Relaxed crystal structures

Hf3N2S (P-6m2), relaxed in r2SCAN:
{"group": "P-6m2", "cell": {"a": 3.215, "c": 8.898}, "sites": [["Hf", "1a", 0, 0, 0], ["N", "2h", "1/3", "2/3", 0.1526], ["Hf", "2i", "2/3", "1/3", 0.296], ["S", "1b", 0, 0, 0.5]]}

Hf3N2S (R3m), relaxed in r2SCAN:
{"group": "R3m", "cell": {"a": 3.212, "c": 27.07}, "sites": [["Hf", "3a", 0, 0, 0], ["N", "3a", 0, 0, 0.3819], ["Hf", "3a", 0, 0, 0.7595], ["N", "3a", 0, 0, 0.145], ["Hf", "3a", 0, 0, 0.8662], ["S", "3a", 0, 0, 0.5987]]}

Hf3CS2 (R-3m), relaxed in r2SCAN:
{"group": "R-3m", "cell": {"a": 3.359, "c": 28.641}, "sites": [["C", "3a", 0, 0, 0], ["Hf", "6c", 0, 0, 0.3755], ["Hf", "3b", 0, 0, 0.5], ["S", "6c", 0, 0, 0.2272]]}

HfSiO (P4/nmm), relaxed in r2SCAN:
{"group": "P4/nmm", "origin": 2, "cell": {"a": 3.285, "c": 7.201}, "sites": [["Hf", "2c", 0.25, 0.25, 0.3066], ["Si", "2a", 0.75, 0.25, 0], ["O", "2c", 0.25, 0.25, 0.608]]}
